Relaxed structures from a DFT study of one W atom on free-standing monolayer 1H-TaS2 with O in place of one S of the upper face

They can include metastable forms and reference structures, such as a clean host or a free molecule. Learned potentials proposed many of the starting structures, and made any amorphous part.

A slab (OS31Ta16W, net moment 2 μB), relaxed in rev-vdW-DF2:
49
Lattice="13.3021 0 0 -6.6511 11.52 0 0 0 17" pbc="T T F"
S 0.005 0.199 6.662
S -4.895 8.52 6.822
S 3.401 0.019 6.905
S 1.676 2.966 6.937
S 6.721 0.015 7.041
S 5.044 2.868 6.98
S 11.598 2.916 6.98
S 3.286 5.744 7.009
S 6.679 5.733 7.047
S 9.937 5.737 7.047
S -0.023 5.805 7.017
S 1.696 8.64 7.039
S -1.631 8.656 7.021
S 8.34 2.844 7.097
S 4.954 8.526 7.077
S 3.373 11.484 7.054
Ta 6.727 9.791 8.011
Ta 1.702 0.992 8.393
Ta 11.7 0.998 8.51
Ta -0.026 3.841 8.526
Ta 3.388 3.799 8.545
Ta -3.391 9.644 8.471
Ta 8.366 0.905 8.647
Ta 5.015 0.98 8.558
Ta 6.615 3.799 8.623
Ta 10.003 3.823 8.63
Ta 4.949 6.544 8.616
Ta -1.719 6.724 8.583
Ta 1.651 6.73 8.591
Ta 8.297 6.777 8.594
Ta 0.028 9.627 8.595
Ta 3.287 9.596 8.666
O 0.171 0.152 9.51
S 3.258 0.017 10.039
S 1.648 2.832 10.043
S 7.994 8.884 9.986
S -1.599 2.837 10.144
S -0.033 5.756 10.122
S -1.746 8.695 10.089
S 6.644 0 10.166
S 4.974 2.838 10.171
S 8.333 2.856 10.177
S 3.239 5.655 10.161
S 6.675 5.746 10.172
S 9.921 5.795 10.17
S 1.626 8.63 10.197
S 4.734 8.293 10.338
W 5.64 10.349 10.311
S 3.511 11.5 10.323

A slab (OS31Ta16W, net moment 2 μB), relaxed in rev-vdW-DF2:
49
Lattice="13.3021 0 0 -6.6511 11.52 0 0 0 17" pbc="T T F"
S -0.002 0.368 6.709
S -4.69 8.435 6.785
S 4.709 8.448 6.829
S 3.328 0.022 7.039
S 9.971 0.03 7.037
S 11.599 2.93 7.037
S 6.639 0.024 7.088
S 1.691 2.938 7.057
S 4.994 2.87 7.062
S 8.304 2.878 7.096
S 3.289 5.723 7.08
S 6.659 5.734 7.058
S 9.989 5.72 7.085
S -0.006 5.789 7.082
S -1.635 8.673 7.085
S 1.63 8.668 7.061
Ta 6.669 9.627 7.22
Ta 1.643 0.98 8.553
Ta 11.659 1.004 8.551
Ta -0.018 3.84 8.607
Ta 3.376 3.815 8.648
Ta -1.684 6.742 8.64
Ta 4.982 6.671 8.601
Ta 8.334 6.714 8.607
Ta 1.675 6.76 8.636
Ta -3.359 9.608 8.592
Ta 3.306 9.63 8.589
Ta 4.997 0.995 8.656
Ta 8.299 0.968 8.658
Ta 6.616 3.806 8.66
Ta 9.958 3.811 8.657
Ta 0.014 9.644 8.651
O -0.004 0.284 9.711
W 6.674 9.896 9.686
S 6.637 0.011 10.229
S 10.07 0.001 10.173
S -1.642 2.848 10.182
S 1.641 2.862 10.157
S 8.313 2.878 10.224
S -0.003 5.766 10.176
S 3.312 5.757 10.19
S 6.657 5.776 10.186
S 9.967 5.759 10.199
S 4.886 8.556 10.224
S -1.684 8.68 10.18
S 1.683 8.672 10.198
S -3.421 11.519 10.174
S 4.979 2.872 10.25
S -4.867 8.546 10.291

A slab (OS31Ta16W, net moment 2 μB), relaxed in rev-vdW-DF2:
49
Lattice="13.3021 0 0 -6.6511 11.52 0 0 0 17" pbc="T T F"
S -3.085 11.391 6.739
S 1.625 3.009 6.786
S 13.274 0.042 6.896
S 5.032 2.94 6.856
S 8.349 2.925 6.911
S 11.629 2.884 6.931
S -1.656 8.598 6.937
S 1.662 8.591 6.93
S 4.967 8.636 6.922
S 8.288 8.681 6.945
S 0.086 11.468 6.879
S 3.297 11.483 6.908
S 3.346 5.74 6.961
S -0.027 5.755 6.972
S 6.689 5.798 6.99
S 9.94 5.79 7.003
Ta 1.932 0.94 8.011
Ta 5.131 1.022 8.39
Ta 3.34 3.752 8.448
Ta 11.546 0.942 8.471
Ta 8.304 1.007 8.467
Ta -0.012 3.805 8.49
Ta 6.677 3.812 8.496
Ta 9.953 3.829 8.529
Ta -1.686 6.726 8.547
Ta 1.668 6.7 8.518
Ta 5.001 6.729 8.526
Ta -3.296 9.54 8.5
Ta 0.002 9.562 8.486
Ta 3.323 9.557 8.486
Ta 6.616 9.594 8.491
Ta 8.306 6.804 8.571
O 6.171 11.467 9.735
S 1.592 2.534 9.937
S 3.577 0.039 9.983
S 4.996 2.873 10.032
S 3.319 5.664 10.043
S 0.04 11.51 10.02
S 3.267 11.494 10.041
S 11.649 2.824 10.059
S 8.322 2.88 10.084
S -0.001 5.685 10.074
S 6.653 5.752 10.079
S 9.959 5.764 10.101
S 1.662 8.614 10.069
S -1.655 8.651 10.093
S 4.982 8.651 10.081
W -5.34 11.199 10.215
S -4.991 8.802 10.261

A slab (OS31Ta16W, net moment 2 μB), relaxed in rev-vdW-DF2:
49
Lattice="13.3021 0 0 -6.6511 11.52 0 0 0 17" pbc="T T F"
S -0.003 0.29 6.706
S -4.724 8.448 6.796
S 4.745 8.467 6.85
S 3.329 0.009 7.005
S 6.637 0.022 7.024
S 9.969 0.019 7.007
S 1.684 2.914 7.005
S 4.995 2.861 7.017
S 8.301 2.868 7.049
S 11.606 2.901 6.986
S 3.309 5.725 7.029
S 6.659 5.731 7.033
S 9.972 5.721 7.026
S -0.005 5.777 7.019
S 1.64 8.648 7.01
S -1.642 8.651 7.026
W 6.673 9.6 7.224
Ta 1.642 0.966 8.522
Ta 11.665 0.988 8.523
Ta 5 0.981 8.607
Ta 8.287 0.951 8.609
Ta -0.02 3.831 8.552
Ta 3.371 3.808 8.593
Ta 6.619 3.794 8.618
Ta 9.96 3.809 8.598
Ta -1.687 6.713 8.579
Ta 1.675 6.731 8.579
Ta 4.987 6.656 8.589
Ta 8.335 6.697 8.59
Ta -3.333 9.599 8.564
Ta 0.013 9.647 8.582
Ta 3.287 9.624 8.568
O -0.001 0.288 9.684
Ta 6.67 9.867 9.692
S 10.061 0.001 10.142
S 11.656 2.844 10.13
S 1.64 2.859 10.107
S 3.304 5.737 10.147
S -0.006 5.757 10.122
S -1.658 8.657 10.121
S 1.654 8.652 10.14
S -3.416 11.513 10.14
S 4.972 2.86 10.199
S 8.32 2.867 10.172
S 9.976 5.737 10.154
S 6.658 5.763 10.165
S 4.816 8.536 10.242
S -0.016 11.517 10.181
S -4.801 8.526 10.294

A slab (OS31Ta16W, net moment 2 μB), relaxed in rev-vdW-DF2:
49
Lattice="13.3021 0 0 -6.6511 11.52 0 0 0 17" pbc="T T F"
W -4.999 11.073 6.656
S 6.083 11.449 6.661
S -5.001 8.696 6.834
S 4.931 8.564 7.027
S 3.79 0.05 7.086
S 8.315 2.89 7.148
S 11.622 2.888 7.119
S -0.002 5.697 7.13
S 3.331 5.666 7.145
S 9.963 5.743 7.117
S -1.616 8.615 7.068
S 1.637 8.596 7.123
S 3.182 11.515 7.125
S 6.731 -0.001 7.17
S 1.674 2.616 7.195
S 5.02 2.915 7.195
S 6.654 5.753 7.156
Ta 6.567 9.639 8.462
Ta 11.54 0.928 8.619
Ta 8.328 6.786 8.649
Ta -3.307 9.547 8.588
Ta 0.018 3.771 8.685
Ta 3.305 3.774 8.742
Ta 9.945 3.825 8.712
Ta -1.695 6.725 8.657
Ta 1.683 6.678 8.681
Ta 4.981 6.738 8.686
Ta -0.001 9.584 8.701
Ta 3.327 9.564 8.655
Ta 5.17 1.038 8.792
Ta 8.298 1.027 8.766
Ta 6.708 3.83 8.756
Ta 1.628 0.831 8.955
O 13.226 0.065 9.491
S -5.059 8.792 10.117
S 11.664 2.832 10.235
S -0.028 5.734 10.215
S 6.685 5.838 10.239
S 9.95 5.802 10.23
S -1.683 8.641 10.223
S 1.674 8.605 10.238
S 5.042 8.721 10.184
S -3.239 11.482 10.248
S 1.632 2.89 10.341
S 4.999 2.936 10.344
S 8.353 2.92 10.344
S 3.346 5.739 10.26
S 0.061 11.459 10.339
S 3.359 11.486 10.25

A slab (OS31Ta16W, net moment 2 μB), relaxed in rev-vdW-DF2:
49
Lattice="13.3021 0 0 -6.6511 11.52 0 0 0 17" pbc="T T F"
S -0.221 0.53 6.658
W -5.432 10.321 6.652
S -3.375 11.504 6.837
S 1.7 2.968 7.03
S 6.66 0.021 7.121
S 9.96 0.012 7.121
S -1.732 3.007 7.128
S 0.024 5.804 7.125
S 3.408 5.801 7.149
S 8.497 8.219 7.093
S -1.618 8.611 7.071
S 1.715 8.672 7.132
S 4.996 2.881 7.16
S 8.305 2.874 7.152
S -3.288 5.693 7.174
S 6.636 5.714 7.198
S 5.215 8.758 7.196
Ta 1.587 1.012 8.464
Ta 11.62 1.061 8.62
Ta -3.27 9.61 8.592
Ta 4.94 0.915 8.653
Ta 8.311 0.994 8.715
Ta 3.307 3.837 8.69
Ta 0.031 3.856 8.657
Ta -1.651 6.728 8.704
Ta 1.708 6.723 8.685
Ta 5.035 6.77 8.746
Ta -0.02 9.625 8.66
Ta 3.393 9.618 8.687
Ta 6.689 3.796 8.76
Ta 9.909 3.822 8.769
Ta 8.335 6.527 8.797
Ta 6.749 9.688 8.948
O 13.209 0.029 9.486
S -3.493 11.505 10.121
S 6.602 0.002 10.233
S 10.033 0.003 10.237
S 1.618 2.792 10.185
S 4.938 2.812 10.244
S 0.035 5.766 10.241
S -1.673 8.656 10.227
S 1.671 8.677 10.219
S 8.299 2.826 10.347
S -1.617 2.866 10.251
S -3.243 5.738 10.342
S 6.608 5.723 10.348
S 3.353 5.753 10.264
S -4.912 8.586 10.253
S 4.966 8.664 10.34

A slab (OS31Ta16W, net moment 2 μB), relaxed in rev-vdW-DF2:
49
Lattice="13.3021 0 0 -6.6511 11.52 0 0 0 17" pbc="T T F"
S -3.34 10.68 6.141
S 8.055 8.558 7.234
S 13.224 0.084 7.276
S -1.497 8.563 7.27
S 1.707 2.836 7.391
S 11.547 2.905 7.438
S -0.012 5.716 7.422
S 9.911 5.73 7.369
S 4.898 8.631 7.424
S 9.897 0.039 7.524
Ta 3.364 0.989 7.464
S 8.248 2.894 7.509
S 3.303 5.689 7.492
S 6.563 5.73 7.488
S 1.641 8.63 7.455
S 6.532 0.046 7.635
S 4.941 2.857 7.589
Ta -3.384 9.501 8.472
Ta -1.747 6.701 8.9
Ta 8.287 6.746 8.932
Ta 6.579 9.726 8.876
Ta 11.641 0.998 9.014
Ta -0.044 3.783 8.983
Ta 9.919 3.872 9.024
Ta 1.642 6.679 9.011
Ta 4.913 6.739 9.047
Ta -0.005 9.578 9.013
Ta 3.293 9.581 9.034
Ta 8.279 1.037 9.128
W 1.239 1.139 9.087
Ta 3.243 3.862 9.134
Ta 6.662 3.867 9.124
Ta 5.274 1.207 9.507
S 3.228 0.001 9.8
O 6.507 11.46 9.996
S -4.986 8.796 10.318
S -1.837 8.72 10.353
S -3.362 5.844 10.534
S -0.094 5.772 10.508
S 10.014 0.011 10.598
S 11.581 2.911 10.581
S 3.264 5.788 10.639
S 6.651 5.874 10.583
S 1.62 8.618 10.581
S 5.018 8.722 10.55
S 1.526 2.872 10.677
S 8.334 2.957 10.681
S 0.119 11.397 10.785
S 4.945 3.094 10.859

A slab (OS31Ta16W, net moment 2 μB), relaxed in rev-vdW-DF2:
49
Lattice="13.3021 0 0 -6.6511 11.52 0 0 0 17" pbc="T T F"
S -3.257 11.01 6.218
S 6.543 11.129 6.181
S 1.614 3.041 6.907
S 8.231 8.474 6.916
S -1.476 8.591 7.118
S 3.313 5.737 7.239
S 9.962 5.672 7.205
S -0.032 5.78 7.195
S 4.837 8.633 7.163
S 11.7 2.755 7.321
S 6.57 5.673 7.266
S 1.644 8.697 7.292
S 8.267 2.853 7.438
S 9.945 0.075 7.518
S 4.854 2.693 7.571
S 6.57 0.085 7.65
W 0.267 1.134 7.713
Ta 3 1.103 7.726
Ta -3.345 9.485 8.311
Ta 6.636 9.658 8.399
Ta -1.719 6.699 8.748
Ta 8.303 6.725 8.695
Ta -0.006 3.985 8.806
Ta 1.634 6.721 8.795
Ta 4.958 6.721 8.804
Ta 9.948 3.899 8.92
Ta 3.183 4.011 8.909
Ta 0.028 9.549 8.926
Ta 3.28 9.577 8.908
Ta 6.612 3.877 8.971
Ta 8.3 1.07 9.118
Ta 11.344 1.174 9.265
O 6.303 11.481 9.254
Ta 5.38 1.19 9.608
S 1.56 2.301 9.789
S -3.268 11.448 9.761
S -5.035 8.836 10.016
S -1.843 8.695 10.211
S 5.148 8.776 10.237
S -0.035 5.81 10.377
S 3.268 5.846 10.435
S -3.386 5.886 10.362
S 6.654 5.906 10.375
S 1.655 8.57 10.455
S 8.301 3.033 10.576
S -1.666 3.094 10.597
S 4.877 3.168 10.744
S 3.285 11.391 10.679
S 0.16 11.335 10.819

A slab (OS31Ta16W, net moment 2 μB), relaxed in rev-vdW-DF2:
49
Lattice="13.3021 0 0 -6.6511 11.52 0 0 0 17" pbc="T T F"
S 6.642 10.744 6.204
S -4.808 8.564 7.333
S 4.807 8.563 7.331
W -0.005 1.104 7.411
S -1.619 2.88 7.498
S 1.616 2.874 7.497
S -3.299 5.727 7.529
S -0.002 5.726 7.542
S 3.298 5.728 7.525
S 6.649 5.724 7.457
S -1.622 8.632 7.532
S 1.614 8.634 7.541
S 6.652 0.039 7.638
S 3.283 0.057 7.613
S 10.008 0.053 7.615
S 4.981 2.87 7.591
S 8.316 2.872 7.584
Ta 6.651 9.541 8.546
Ta 5.012 6.709 9.005
Ta 8.293 6.706 9.009
Ta -3.291 9.611 9.047
Ta 3.302 9.607 9.045
Ta 3.346 3.864 9.141
Ta 6.652 3.899 9.122
Ta 9.941 3.858 9.144
Ta -1.644 6.7 9.106
Ta 1.641 6.692 9.104
Ta -0.014 9.596 9.146
Ta 4.971 1.002 9.201
Ta 8.329 1.017 9.201
Ta 0.004 3.881 9.158
Ta 1.781 1.125 9.326
Ta 11.514 1.13 9.324
O 6.651 11.46 9.28
S 5.125 8.768 10.409
S 8.178 8.771 10.408
S 3.374 5.829 10.642
S 6.647 5.845 10.631
S 9.928 5.827 10.643
S 6.653 0.014 10.727
S 4.999 2.94 10.719
S 8.296 2.945 10.728
S -0.002 5.782 10.706
S -1.695 8.638 10.667
S 1.688 8.642 10.654
S -1.675 2.982 10.792
S 1.676 2.979 10.796
S -3.333 11.425 10.757
S 3.323 11.426 10.753

A slab (OS31Ta16W, net moment 2 μB), relaxed in rev-vdW-DF2:
49
Lattice="13.3021 0 0 -6.6511 11.52 0 0 0 17" pbc="T T F"
W 5.004 11.036 6.641
S -6.086 11.445 6.648
S 4.997 8.675 6.859
S -4.934 8.561 7.041
S 3.462 0.005 7.132
S 9.535 0.061 7.11
S 1.68 2.888 7.133
S 0.001 5.702 7.139
S 3.332 5.742 7.133
S -1.645 8.6 7.137
S 1.616 8.614 7.078
S 11.625 2.649 7.194
S 4.987 2.893 7.163
S 8.272 2.918 7.207
S 9.969 5.673 7.16
S 6.643 5.754 7.169
S -0.081 11.518 7.191
Ta 6.735 9.646 8.474
Ta 1.747 0.923 8.627
Ta 3.296 9.549 8.604
Ta -0.023 3.77 8.695
Ta 3.355 3.833 8.729
Ta -1.677 6.677 8.694
Ta 1.68 6.726 8.672
Ta 8.313 6.731 8.7
Ta 4.971 6.776 8.669
Ta -3.333 9.574 8.663
Ta 0.008 9.581 8.713
Ta 4.994 1.028 8.778
Ta 8.146 1.039 8.804
Ta 6.586 3.835 8.771
Ta 9.988 3.775 8.752
Ta 11.65 0.831 8.926
O 0.055 0.066 9.483
S 5.056 8.792 10.127
S 1.636 2.825 10.245
S 0.026 5.731 10.232
S 3.343 5.803 10.249
S -1.685 8.609 10.245
S 1.681 8.639 10.242
S 8.255 8.719 10.192
S -1.635 2.878 10.338
S 9.957 5.741 10.271
S 6.616 5.837 10.259
S -3.369 11.492 10.261
S -0.063 11.46 10.343
S 3.244 11.481 10.264
S 4.951 2.919 10.359
S 8.3 2.932 10.356

A slab (OS31Ta16W, net moment 2 μB), relaxed in rev-vdW-DF2:
49
Lattice="13.3021 0 0 -6.6511 11.52 0 0 0 17" pbc="T T F"
S 1.683 3.145 6.741
S -3.228 11.414 6.791
S 5.081 2.87 6.87
S -0.025 5.777 6.938
S 6.715 5.755 6.909
S 3.334 5.855 6.898
S -4.972 8.624 6.949
S 4.966 8.626 6.908
S 1.627 8.67 6.95
S -6.614 11.468 6.904
S 3.32 11.494 6.93
S 6.666 0.015 6.973
S -1.627 2.83 6.958
S 8.378 2.889 6.983
S 9.999 5.711 7.01
S -1.679 8.602 6.964
Ta 1.796 1.2 8.024
Ta 3.467 3.907 8.394
Ta 11.627 0.922 8.495
Ta 4.929 0.985 8.462
Ta 8.345 0.98 8.53
Ta -0.015 3.891 8.503
Ta 6.666 3.873 8.501
Ta 1.633 6.727 8.492
Ta 5.049 6.689 8.475
Ta 8.294 6.681 8.535
Ta 6.61 9.519 8.482
Ta -3.325 9.615 8.505
Ta -0.05 9.601 8.523
Ta 3.322 9.6 8.49
Ta 10.046 3.781 8.573
Ta -1.653 6.696 8.552
O 6.381 11.126 9.742
S 6.595 0.031 10.049
S 2.998 0.102 9.956
S 5.005 2.877 10.032
S 1.838 3.067 9.988
S 3.348 5.793 10.013
S 8.324 2.879 10.093
S 0.022 5.749 10.103
S 9.986 5.734 10.103
S 6.662 5.753 10.097
S 4.955 8.595 10.056
S -1.72 8.654 10.1
S 1.648 8.659 10.059
S 8.287 8.662 10.063
S 3.342 11.496 10.083
W 0.389 1.289 10.226
S -1.511 2.789 10.259

A slab (OS31Ta16W, net moment 2 μB), relaxed in rev-vdW-DF2:
49
Lattice="13.3021 0 0 -6.6511 11.52 0 0 0 17" pbc="T T F"
S 6.397 11.378 6.706
S -3.029 11.387 6.796
S 1.687 3.178 6.852
S 6.679 0.025 7.026
S 9.939 0.021 6.985
S 5.014 2.889 7.033
S 11.616 2.878 7.007
S -0.021 5.777 7.01
S 3.345 5.792 7.029
S 6.668 5.764 7.017
S 9.947 5.762 7.024
S -1.664 8.617 7.027
S 1.644 8.636 7.019
S 4.967 8.605 7.005
S 8.304 8.633 7.005
S 8.315 2.898 7.05
W 1.671 0.942 7.223
Ta 11.625 0.925 8.522
Ta 6.632 9.616 8.521
Ta 5.016 0.954 8.59
Ta 8.331 0.991 8.598
Ta -0.045 3.864 8.568
Ta 3.378 3.874 8.59
Ta 6.67 3.893 8.619
Ta 9.97 3.869 8.609
Ta -1.7 6.685 8.582
Ta 1.657 6.705 8.579
Ta 5.035 6.697 8.593
Ta 8.297 6.7 8.607
Ta -3.332 9.608 8.564
Ta -0.007 9.627 8.579
Ta 3.321 9.624 8.552
Ta 1.439 0.81 9.691
O 6.399 11.379 9.684
S 10.014 0.005 10.13
S 11.678 2.807 10.142
S -0.018 5.763 10.141
S 3.332 5.791 10.148
S -1.678 8.628 10.12
S 1.66 8.647 10.122
S -5.03 8.723 10.14
S 4.993 8.671 10.107
S 6.668 0.014 10.155
S 4.986 2.873 10.166
S 8.325 2.882 10.171
S 1.662 3.082 10.24
S -3.334 5.776 10.182
S 6.658 5.784 10.2
S -3.135 11.415 10.294
